Relaxed structures from a DFT study of In on Si's site at the perfect screw dislocation in Si (Fd-3m)

They can include metastable forms and reference structures, such as a clean host or a free molecule. Learned potentials proposed many of the starting structures, and made any amorphous part.

The defect in the dipole's cell (InSi575, charge -1), relaxed in r2SCAN:
576
Lattice="20.3435 -18.8596 1.9249 19.8426 18.8596 -1.9245 0 0 15.3992" pbc="T T T"
Si 28.89 9.815 -0.951
Si 13.285 8.964 -0.692
Si 26.655 9.075 -0.73
Si 13.281 6.609 -0.627
Si 15.503 9.774 -0.551
Si 24.41 13.012 -0.572
Si 17.764 5.876 -0.459
Si 24.44 5.925 -0.525
Si 19.973 9.04 -0.49
Si 22.194 9.846 -0.531
Si 15.501 12.133 -0.521
Si 22.188 12.204 -0.482
Si 19.982 6.683 -0.447
Si 17.72 12.935 -0.443
Si 17.792 3.521 -0.319
Si 17.698 15.291 -0.314
Si 19.91 16.106 -0.29
Si 13.57 -0.454 0.049
Si 15.734 0.361 -0.03
Si 39.059 0.386 0.008
Si 19.851 18.458 -0.045
Si 5.597 0.441 0.082
Si 24.651 -3.503 0.396
Si 13.504 -2.813 0.36
Si 28.685 0.617 0.431
Si 5.487 2.785 0.359
Si 34.547 3.507 0.401
Si 26.871 -2.69 0.533
Si 32.346 2.695 0.539
Si 11.319 -3.703 0.644
Si 7.719 3.507 0.609
Si 11.306 -6.021 0.72
Si 7.712 5.881 0.704
Si 29.144 -6.673 0.835
Si 30.013 6.672 0.853
Si 30.021 9.03 0.925
Si 9.054 -6.686 1.046
Si 9.928 9.013 0.97
Si 9.927 6.65 1.05
Si 31.369 -5.922 1.195
Si 27.755 6.031 1.193
Si 12.167 9.745 1.197
Si 25.544 9.854 1.243
Si 31.353 -3.559 1.271
Si 12.205 2.676 1.35
Si 27.746 3.717 1.275
Si 14.412 5.841 1.345
Si 25.543 12.217 1.303
Si 6.763 -2.664 1.38
Si 16.633 6.645 1.44
Si 23.323 6.708 1.409
Si 16.626 9.001 1.389
Si 23.317 9.066 1.376
Si 18.847 9.807 1.434
Si 14.382 12.913 1.394
Si 4.544 -3.485 1.502
Si 33.578 -2.795 1.525
Si 25.568 2.795 1.541
Si 14.427 3.484 1.492
Si 21.104 5.903 1.485
Si 18.838 12.162 1.476
Si 21.056 12.969 1.467
Si 10.286 -0.55 1.603
Si 18.915 2.735 1.64
Si 21.127 3.547 1.618
Si 21.029 15.323 1.605
Si 33.523 -0.445 1.83
Si 23.307 -0.381 1.933
Si 2.198 0.418 1.907
Si 12.405 0.353 1.883
Si 18.985 0.384 1.902
Si 25.463 0.433 1.854
Si 35.732 0.359 1.933
Si 16.78 -0.434 1.953
Si 6.679 -0.339 2.028
Si 19.158 -16.121 2.181
Si 21.368 -15.305 2.203
Si 21.279 -3.539 2.209
Si 16.833 -2.786 2.185
Si 21.349 -12.95 2.334
Si 19.091 -6.697 2.339
Si 21.308 -5.892 2.349
Si 14.62 -3.59 2.29
Si 23.488 -2.723 2.254
Si 35.664 2.707 2.271
Si 4.362 3.575 2.285
Si 16.894 -12.204 2.375
Si 23.567 -12.147 2.409
Si 16.882 -9.851 2.426
Si 23.567 -9.789 2.44
Si 19.102 -9.051 2.382
Si 14.632 -5.944 2.42
Si 14.677 -13.001 2.471
Si 25.792 -6.625 2.511
Si 10.155 -2.774 2.512
Si 12.413 -9.09 2.625
Si 25.787 -8.982 2.577
Si 12.417 -6.742 2.632
Si 28.039 -3.487 2.575
Si 31.16 3.502 2.571
Si 28.029 -5.858 2.698
Si 8.815 2.866 2.655
Si 31.151 5.86 2.707
Si 8.712 0.561 2.931
Si 28.757 0.609 2.874
Si 28.891 9.832 2.905
Si 7.934 -5.866 3.038
Si 11.061 5.846 3.043
Si 32.516 -6.769 3.11
Si 28.906 2.913 3.119
Si 7.946 -3.497 3.156
Si 30.25 -2.764 3.203
Si 11.063 3.48 3.183
Si 13.289 6.624 3.232
Si 26.65 6.741 3.17
Si 13.284 8.982 3.166
Si 26.655 9.091 3.154
Si 24.434 5.936 3.335
Si 15.506 9.778 3.299
Si 22.192 9.839 3.316
Si 15.501 12.136 3.329
Si 24.408 13.002 3.268
Si 34.708 -3.588 3.441
Si 17.757 5.868 3.389
Si 19.977 6.677 3.399
Si 19.97 9.033 3.357
Si 22.186 12.197 3.365
Si 17.72 12.939 3.409
Si 3.395 -2.717 3.484
Si 15.566 2.694 3.474
Si 17.781 3.512 3.527
Si 24.45 3.579 3.458
Si 17.695 15.295 3.54
Si 36.924 -2.785 3.553
Si 22.239 2.77 3.567
Si 19.907 16.108 3.565
Si 26.734 -0.329 3.732
Si 3.245 -0.376 3.82
Si 36.9 -0.43 3.798
Si 15.606 0.353 3.829
Si 22.263 0.419 3.839
Si 39.1 0.386 3.845
Si 19.849 18.458 3.834
Si 13.381 -0.461 3.931
Si 20.083 -0.403 3.863
Si 5.409 0.437 3.898
Si 32.502 0.362 3.855
Si 22.495 -16.092 4.101
Si 18.036 -15.343 4.143
Si 17.951 -3.57 4.127
Si 20.16 -2.754 4.104
Si 30.376 -0.539 4.123
Si 24.637 -3.484 4.241
Si 13.491 -2.805 4.209
Si 5.475 2.795 4.21
Si 18.011 -12.985 4.279
Si 24.689 -12.93 4.336
Si 20.23 -12.178 4.27
Si 20.223 -9.821 4.309
Si 15.755 -6.725 4.334
Si 22.44 -6.657 4.298
Si 17.973 -5.924 4.258
Si 34.523 3.489 4.256
Si 13.541 -12.234 4.44
Si 15.758 -9.081 4.367
Si 22.445 -9.016 4.351
Si 24.662 -5.848 4.392
Si 26.856 -2.661 4.356
Si 32.301 2.685 4.398
Si 26.912 -12.149 4.506
Si 13.539 -9.883 4.506
Si 26.913 -9.794 4.518
Si 11.259 -3.526 4.459
Si 7.659 3.685 4.494
Si 11.265 -5.9 4.556
Si 7.672 6.003 4.568
Si 29.149 -6.683 4.687
Si 30.016 6.662 4.697
Si 29.143 -9.042 4.763
Si 9.932 9.024 4.819
Si 30.017 9.023 4.772
Si 9.05 -6.666 4.905
Si 9.924 6.666 4.894
Si 31.403 -6.019 5.009
Si 27.791 5.915 5.046
Si 31.41 -3.696 5.073
Si 27.798 3.551 5.142
Si 12.164 9.768 5.061
Si 25.526 9.884 5.098
Si 6.773 -2.696 5.2
Si 12.216 2.646 5.228
Si 14.414 5.822 5.194
Si 16.628 8.999 5.239
Si 23.31 9.07 5.229
Si 25.527 12.235 5.161
Si 14.384 12.912 5.249
Si 4.55 -3.502 5.339
Si 14.437 3.462 5.347
Si 21.094 5.908 5.337
Si 16.633 6.639 5.292
Si 23.311 6.713 5.262
Si 18.85 9.805 5.283
Si 18.844 12.162 5.324
Si 21.064 12.972 5.315
Si 33.597 -2.809 5.375
Si 25.573 2.794 5.386
Si 8.693 0.531 5.452
Si 18.905 2.737 5.488
Si 21.115 3.553 5.468
Si 21.039 15.328 5.452
Si 6.574 -0.372 5.732
Si 33.657 -0.449 5.693
Si 18.957 0.385 5.736
Si 25.651 0.445 5.664
Si 16.772 -0.436 5.761
Si 23.436 -0.371 5.763
Si 2.208 0.416 5.808
Si 35.829 0.36 5.769
Si 12.302 0.322 5.878
Si 19.171 -16.123 6.029
Si 16.824 -2.786 6.027
Si 21.381 -15.313 6.05
Si 14.614 -3.594 6.136
Si 21.287 -3.53 6.063
Si 23.501 -2.714 6.112
Si 35.676 2.701 6.111
Si 4.361 3.574 6.141
Si 21.357 -12.957 6.183
Si 16.884 -12.211 6.228
Si 19.1 -9.05 6.234
Si 19.093 -6.694 6.192
Si 21.312 -5.887 6.201
Si 14.662 -13.013 6.328
Si 23.575 -12.154 6.259
Si 16.879 -9.854 6.278
Si 23.568 -9.797 6.289
Si 14.631 -5.948 6.262
Si 12.406 -9.086 6.449
Si 25.795 -9.015 6.42
Si 12.407 -6.73 6.435
Si 25.788 -6.652 6.355
Si 28.008 -3.5 6.398
Si 8.823 2.753 6.361
Si 31.124 3.483 6.441
Si 28.013 -5.868 6.54
Si 10.164 -2.883 6.506
Si 30.358 -0.577 6.645
Si 31.133 5.852 6.56
Si 10.268 -0.577 6.782
Si 28.888 9.82 6.751
Si 7.917 -5.86 6.898
Si 30.258 -2.887 6.917
Si 11.044 5.844 6.885
Si 32.508 -6.738 6.991
Si 7.916 -3.495 7.035
Si 11.031 3.476 7.005
Si 26.646 6.741 6.972
Si 13.289 8.955 7.003
Si 26.651 9.087 6.977
Si 28.904 2.779 7.067
Si 13.283 6.602 7.071
Si 15.504 9.773 7.148
Si 24.41 13.014 7.132
Si 17.763 5.876 7.243
Si 24.435 5.932 7.176
Si 19.973 9.041 7.212
Si 22.194 9.847 7.171
Si 15.502 12.132 7.181
Si 22.187 12.205 7.221
Si 34.711 -3.593 7.299
Si 3.414 -2.719 7.327
Si 15.582 2.703 7.336
Si 24.449 3.576 7.306
Si 19.981 6.684 7.255
Si 17.722 12.933 7.256
Si 36.922 -2.785 7.41
Si 22.236 2.769 7.408
Si 17.791 3.522 7.383
Si 17.698 15.289 7.388
Si 19.91 16.105 7.41
Si 32.393 0.319 7.571
Si 22.276 0.415 7.642
Si 3.38 -0.376 7.682
Si 20.073 -0.403 7.689
Si 26.641 -0.372 7.69
Si 36.886 -0.434 7.676
Si 15.732 0.362 7.676
Si 39.072 0.386 7.705
Si 19.856 18.457 7.654
Si 13.569 -0.453 7.752
Si 5.602 0.441 7.782
Si 28.755 0.551 7.926
Si 22.493 -16.091 7.964
Si 18.043 -15.339 7.987
Si 17.943 -3.566 7.974
Si 20.154 -2.754 7.951
Si 18.014 -12.985 8.126
Si 20.232 -12.18 8.114
Si 22.438 -6.663 8.148
Si 17.965 -5.922 8.106
Si 24.642 -3.504 8.092
Si 13.504 -2.812 8.061
Si 5.489 2.785 8.059
Si 34.522 3.466 8.094
Si 24.692 -12.93 8.195
Si 20.224 -9.824 8.157
Si 15.751 -9.083 8.217
Si 22.445 -9.02 8.198
Si 15.746 -6.725 8.185
Si 24.661 -5.863 8.239
Si 26.862 -2.696 8.229
Si 32.301 2.645 8.22
Si 13.523 -12.23 8.292
Si 11.319 -3.701 8.346
Si 7.72 3.507 8.307
Si 26.907 -12.13 8.404
Si 13.523 -9.866 8.352
Si 26.91 -9.78 8.395
Si 11.306 -6.019 8.421
Si 7.712 5.881 8.402
Si 29.147 -6.674 8.533
Si 29.146 -9.037 8.614
Si 30.014 6.67 8.553
Si 30.02 9.029 8.625
Si 9.054 -6.682 8.748
Si 9.927 6.65 8.748
Si 9.927 9.013 8.668
Si 31.37 -5.923 8.867
Si 31.362 -3.556 8.947
Si 27.76 6.009 8.877
Si 12.168 9.744 8.883
Si 25.543 9.857 8.949
Si 27.753 3.69 8.954
Si 14.41 5.843 9.046
Si 25.543 12.219 9.007
Si 6.763 -2.663 9.081
Si 12.204 2.678 9.051
Si 16.632 6.646 9.142
Si 23.323 6.71 9.112
Si 16.625 9.002 9.091
Si 23.317 9.068 9.079
Si 18.846 9.808 9.135
Si 14.377 12.915 9.093
Si 4.543 -3.483 9.204
Si 33.586 -2.805 9.224
Si 25.568 2.794 9.233
Si 14.426 3.485 9.194
Si 21.104 5.904 9.187
Si 18.836 12.163 9.178
Si 21.054 12.97 9.168
Si 10.285 -0.549 9.304
Si 18.916 2.735 9.342
Si 21.128 3.548 9.321
Si 21.027 15.324 9.307
Si 33.503 -0.458 9.504
Si 25.5 0.433 9.543
Si 23.335 -0.381 9.619
Si 2.202 0.416 9.606
Si 12.403 0.354 9.585
Si 18.986 0.385 9.61
Si 35.721 0.355 9.601
Si 16.78 -0.433 9.658
Si 6.678 -0.339 9.73
Si 19.16 -16.122 9.882
Si 21.371 -15.306 9.903
Si 21.281 -3.54 9.909
Si 16.832 -2.786 9.887
Si 21.348 -12.951 10.034
Si 19.088 -6.702 10.038
Si 21.306 -5.895 10.048
Si 14.62 -3.59 9.991
Si 23.492 -2.725 9.956
Si 35.656 2.698 9.968
Si 4.362 3.574 9.985
Si 16.879 -12.223 10.075
Si 23.567 -12.149 10.108
Si 16.874 -9.864 10.125
Si 23.566 -9.792 10.14
Si 19.096 -9.059 10.081
Si 14.631 -5.945 10.121
Si 14.656 -13.029 10.167
Si 25.791 -6.631 10.21
Si 10.154 -2.772 10.213
Si 12.413 -9.091 10.326
Si 25.785 -8.986 10.276
Si 12.416 -6.743 10.332
Si 28.041 -3.501 10.268
Si 31.154 3.478 10.268
Si 28.027 -5.867 10.395
Si 28.798 0.563 10.405
Si 8.814 2.867 10.355
Si 31.15 5.844 10.402
Si 8.711 0.562 10.633
Si 28.893 9.828 10.606
Si 7.934 -5.865 10.74
Si 11.059 5.849 10.743
Si 32.516 -6.771 10.792
Si 28.908 2.855 10.788
Si 7.946 -3.496 10.857
Si 30.26 -2.796 10.868
Si 11.062 3.483 10.883
Si 13.285 6.632 10.931
Si 26.663 6.718 10.866
Si 13.279 8.993 10.865
Si 26.661 9.075 10.851
Si 24.44 5.931 11.033
Si 15.504 9.782 10.999
Si 22.191 9.84 11.018
Si 15.494 12.138 11.03
Si 24.406 13.003 10.97
Si 17.757 5.869 11.09
Si 19.977 6.678 11.101
Si 19.969 9.034 11.058
Si 22.185 12.197 11.066
Si 17.714 12.942 11.109
Si 34.7 -3.585 11.156
Si 3.393 -2.716 11.185
Si 15.565 2.696 11.175
Si 17.781 3.512 11.228
Si 24.46 3.576 11.159
Si 17.689 15.298 11.241
Si 36.918 -2.786 11.252
Si 22.249 2.767 11.266
Si 19.902 16.109 11.265
Si 26.791 -0.34 11.401
Si 3.242 -0.376 11.523
Si 36.885 -0.432 11.482
Si 32.5 0.344 11.53
Si 15.604 0.354 11.531
Si 22.295 0.416 11.536
Si 39.088 0.383 11.533
Si 19.834 18.459 11.531
Si 13.38 -0.46 11.632
Si 20.105 -0.403 11.561
Si 5.408 0.437 11.6
Si 30.372 -0.564 11.651
Si 22.496 -16.094 11.801
Si 18.03 -15.348 11.84
Si 17.954 -3.571 11.826
Si 20.165 -2.755 11.805
Si 24.649 -3.488 11.94
Si 13.49 -2.805 11.909
Si 5.474 2.795 11.91
Si 18.006 -12.991 11.978
Si 24.689 -12.933 12.035
Si 20.226 -12.182 11.968
Si 20.221 -9.824 12.008
Si 22.443 -9.02 12.05
Si 15.756 -6.728 12.033
Si 22.439 -6.659 11.996
Si 17.974 -5.926 11.957
Si 34.513 3.477 11.956
Si 13.537 -12.245 12.14
Si 15.756 -9.085 12.066
Si 24.661 -5.853 12.091
Si 26.873 -2.672 12.059
Si 32.292 2.663 12.1
Si 26.912 -12.152 12.205
Si 13.538 -9.892 12.204
Si 26.912 -9.798 12.217
Si 11.258 -3.527 12.159
Si 7.659 3.685 12.195
Si 11.265 -5.901 12.257
Si 7.671 6.004 12.269
Si 29.148 -6.685 12.388
Si 30.022 6.647 12.397
Si 29.141 -9.043 12.462
Si 9.93 9.027 12.521
Si 30.019 9.012 12.47
Si 9.05 -6.668 12.605
Si 9.923 6.669 12.595
Si 31.41 -6.033 12.691
Si 27.806 5.878 12.74
Si 31.405 -3.722 12.765
Si 27.817 3.503 12.846
Si 12.16 9.779 12.765
Si 25.53 9.876 12.793
Si 6.772 -2.695 12.901
Si 12.215 2.648 12.927
Si 14.41 5.829 12.893
Si 16.626 9 12.939
Si 23.312 9.067 12.928
Si 25.53 12.229 12.857
Si 4.549 -3.5 13.041
Si 14.434 3.467 13.046
Si 21.098 5.906 13.035
Si 16.632 6.641 12.991
Si 23.317 6.709 12.961
Si 18.848 9.807 12.983
Si 18.841 12.164 13.022
Si 14.378 12.918 12.951
Si 21.061 12.973 13.015
Si 33.577 -2.795 13.083
Si 25.584 2.784 13.085
Si 8.691 0.532 13.153
Si 18.909 2.736 13.186
Si 21.121 3.551 13.166
Si 21.037 15.33 13.151
Si 6.572 -0.371 13.433
Si 33.646 -0.427 13.407
Si 18.968 0.384 13.431
Si 25.708 0.44 13.356
Si 16.779 -0.436 13.457
Si 23.478 -0.373 13.46
Si 2.197 0.415 13.507
Si 35.822 0.359 13.457
Si 12.3 0.323 13.577
Si 19.164 -16.127 13.726
Si 21.375 -15.318 13.748
Si 16.826 -2.787 13.726
Si 14.615 -3.596 13.835
Si 21.296 -3.53 13.762
Si 23.514 -2.717 13.811
Si 35.673 2.702 13.813
Si 4.358 3.573 13.841
Si 21.351 -12.963 13.881
Si 16.88 -12.216 13.928
Si 19.099 -9.052 13.934
Si 19.095 -6.695 13.891
Si 21.315 -5.887 13.9
Si 14.658 -13.023 14.029
Si 23.568 -12.163 13.957
Si 16.877 -9.858 13.977
Si 23.559 -9.811 13.989
Si 14.631 -5.95 13.961
Si 12.407 -9.091 14.147
Si 25.782 -9.035 14.12
Si 12.408 -6.734 14.133
Si 25.77 -6.681 14.053
Si 27.991 -3.552 14.108
Si 8.823 2.754 14.061
Si 27.984 -5.901 14.24
Si 10.164 -2.883 14.205
Si 31.12 3.461 14.157
In 30.304 -0.553 14.296
Si 31.133 5.835 14.263
Si 10.267 -0.578 14.482
Si 7.917 -5.862 14.597
Si 30.235 -3.046 14.626
Si 11.043 5.845 14.585
Si 32.499 -6.726 14.696
Si 7.916 -3.497 14.734
Si 11.031 3.478 14.705
Si 26.655 6.726 14.666
Si 28.895 2.781 14.821
Si 34.701 -3.587 14.999
Si 3.412 -2.718 15.026
Si 15.582 2.703 15.032
Si 24.456 3.569 15.006
Si 36.913 -2.781 15.111
Si 22.242 2.765 15.106
Si 22.29 0.411 15.334
Si 32.484 0.398 15.336
Si 3.373 -0.375 15.38
Si 20.083 -0.403 15.383
Si 26.64 -0.36 15.431
Si 36.868 -0.43 15.378
Si 20.157 -2.754 15.648
Si 22.489 -16.091 15.662
Si 18.039 -15.34 15.685
Si 17.945 -3.566 15.671
Si 18.015 -12.985 15.825
Si 20.232 -12.18 15.813
Si 22.439 -6.663 15.849
Si 17.966 -5.922 15.805
Si 24.69 -12.932 15.895
Si 20.224 -9.824 15.856
Si 15.751 -9.083 15.917
Si 22.444 -9.021 15.898
Si 15.746 -6.726 15.883
Si 24.66 -5.864 15.937
Si 13.523 -12.235 15.994
Si 26.905 -12.132 16.105
Si 13.522 -9.869 16.051
Si 26.908 -9.782 16.096
Si 29.144 -9.035 16.318
